Relaxed structures from a DFT study of a single Mo adatom on Re(0001)

They can include metastable forms and reference structures, such as a clean host or a free molecule. Learned potentials proposed many of the starting structures, and made any amorphous part.

A clean slab (Re64), relaxed in r2SCAN+rVV10 with the first 32 atoms held:
64
Lattice="11.006 0 0 5.503 9.5315 0 0 0 22.2" pbc="T T F"
Re 0 0 2
Re 2.752 0 2
Re 5.503 0 2
Re 8.255 0 2
Re 1.376 2.383 2
Re 4.127 2.383 2
Re 6.879 2.383 2
Re 9.63 2.383 2
Re 2.752 4.766 2
Re 5.503 4.766 2
Re 8.255 4.766 2
Re 11.006 4.766 2
Re 4.127 7.149 2
Re 6.879 7.149 2
Re 9.63 7.149 2
Re 12.382 7.149 2
Re 2.752 1.589 4.226
Re 5.503 1.589 4.226
Re 8.255 1.589 4.226
Re 11.006 1.589 4.226
Re 4.127 3.971 4.226
Re 6.879 3.971 4.226
Re 9.63 3.971 4.226
Re 12.382 3.971 4.226
Re 5.503 6.354 4.226
Re 8.255 6.354 4.226
Re 11.006 6.354 4.226
Re 13.758 6.354 4.226
Re 6.879 8.737 4.226
Re 9.63 8.737 4.226
Re 12.382 8.737 4.226
Re 15.133 8.737 4.226
Re 0 0 6.52
Re 2.752 0 6.52
Re 5.503 0 6.52
Re 8.255 0 6.52
Re 1.376 2.383 6.52
Re 4.127 2.383 6.52
Re 6.879 2.383 6.52
Re 9.63 2.383 6.52
Re 2.752 4.766 6.52
Re 5.503 4.766 6.52
Re 8.255 4.766 6.52
Re 11.006 4.766 6.52
Re 4.127 7.149 6.52
Re 6.879 7.149 6.52
Re 9.63 7.149 6.52
Re 12.382 7.149 6.52
Re 2.752 1.589 8.609
Re 5.503 1.589 8.609
Re 8.255 1.589 8.609
Re 11.006 1.589 8.609
Re 4.127 3.971 8.609
Re 6.879 3.971 8.609
Re 9.63 3.971 8.609
Re 12.382 3.971 8.609
Re 5.503 6.354 8.609
Re 8.255 6.354 8.609
Re 11.006 6.354 8.609
Re 13.758 6.354 8.609
Re 6.879 8.737 8.609
Re 9.63 8.737 8.609
Re 12.382 8.737 8.609
Re 15.133 8.737 8.609

A clean slab (Re64), relaxed in PBEsol with the first 32 atoms held:
64
Lattice="11.0036 0 0 5.5018 9.5294 0 0 0 22.1951" pbc="T T F"
Re 0 0 2
Re 2.751 0 2
Re 5.502 0 2
Re 8.253 0 2
Re 1.375 2.382 2
Re 4.126 2.382 2
Re 6.877 2.382 2
Re 9.628 2.382 2
Re 2.751 4.765 2
Re 5.502 4.765 2
Re 8.253 4.765 2
Re 11.004 4.765 2
Re 4.126 7.147 2
Re 6.877 7.147 2
Re 9.628 7.147 2
Re 12.379 7.147 2
Re 2.751 1.588 4.226
Re 5.502 1.588 4.226
Re 8.253 1.588 4.226
Re 11.004 1.588 4.226
Re 4.126 3.971 4.226
Re 6.877 3.971 4.226
Re 9.628 3.971 4.226
Re 12.379 3.971 4.226
Re 5.502 6.353 4.226
Re 8.253 6.353 4.226
Re 11.004 6.353 4.226
Re 13.755 6.353 4.226
Re 6.877 8.735 4.226
Re 9.628 8.735 4.226
Re 12.379 8.735 4.226
Re 15.13 8.735 4.226
Re 0 0 6.51
Re 2.751 0 6.51
Re 5.502 0 6.51
Re 8.253 0 6.51
Re 1.375 2.382 6.51
Re 4.126 2.382 6.51
Re 6.877 2.382 6.51
Re 9.628 2.382 6.51
Re 2.751 4.765 6.51
Re 5.502 4.765 6.51
Re 8.253 4.765 6.51
Re 11.004 4.765 6.51
Re 4.126 7.147 6.51
Re 6.877 7.147 6.51
Re 9.628 7.147 6.51
Re 12.379 7.147 6.51
Re 2.751 1.588 8.597
Re 5.502 1.588 8.597
Re 8.253 1.588 8.597
Re 11.004 1.588 8.597
Re 4.126 3.971 8.597
Re 6.877 3.971 8.597
Re 9.628 3.971 8.597
Re 12.379 3.971 8.597
Re 5.502 6.353 8.597
Re 8.253 6.353 8.597
Re 11.004 6.353 8.597
Re 13.755 6.353 8.597
Re 6.877 8.735 8.597
Re 9.628 8.735 8.597
Re 12.379 8.735 8.597
Re 15.13 8.735 8.597

A clean slab (Re64), relaxed in RPBE with the first 32 atoms held:
64
Lattice="11.1396 0 0 5.5698 9.6472 0 0 0 22.4695" pbc="T T F"
Re 0 0 2.024
Re 2.785 0 2.024
Re 5.57 0 2.024
Re 8.355 0 2.024
Re 1.392 2.412 2.024
Re 4.177 2.412 2.024
Re 6.962 2.412 2.024
Re 9.747 2.412 2.024
Re 2.785 4.824 2.024
Re 5.57 4.824 2.024
Re 8.355 4.824 2.024
Re 11.14 4.824 2.024
Re 4.177 7.235 2.024
Re 6.962 7.235 2.024
Re 9.747 7.235 2.024
Re 12.532 7.235 2.024
Re 2.785 1.608 4.278
Re 5.57 1.608 4.278
Re 8.355 1.608 4.278
Re 11.14 1.608 4.278
Re 4.177 4.02 4.278
Re 6.962 4.02 4.278
Re 9.747 4.02 4.278
Re 12.532 4.02 4.278
Re 5.57 6.431 4.278
Re 8.355 6.431 4.278
Re 11.14 6.431 4.278
Re 13.925 6.431 4.278
Re 6.962 8.843 4.278
Re 9.747 8.843 4.278
Re 12.532 8.843 4.278
Re 15.317 8.843 4.278
Re 0 0 6.596
Re 2.785 0 6.596
Re 5.57 0 6.596
Re 8.355 0 6.596
Re 1.392 2.412 6.596
Re 4.177 2.412 6.596
Re 6.962 2.412 6.596
Re 9.747 2.412 6.596
Re 2.785 4.824 6.596
Re 5.57 4.824 6.596
Re 8.355 4.824 6.596
Re 11.14 4.824 6.596
Re 4.177 7.235 6.596
Re 6.962 7.235 6.596
Re 9.747 7.235 6.596
Re 12.532 7.235 6.596
Re 2.785 1.608 8.705
Re 5.57 1.608 8.705
Re 8.355 1.608 8.705
Re 11.14 1.608 8.705
Re 4.177 4.02 8.705
Re 6.962 4.02 8.705
Re 9.747 4.02 8.705
Re 12.532 4.02 8.705
Re 5.57 6.431 8.705
Re 8.355 6.431 8.705
Re 11.14 6.431 8.705
Re 13.925 6.431 8.705
Re 6.962 8.843 8.705
Re 9.747 8.843 8.705
Re 12.532 8.843 8.705
Re 15.317 8.843 8.705
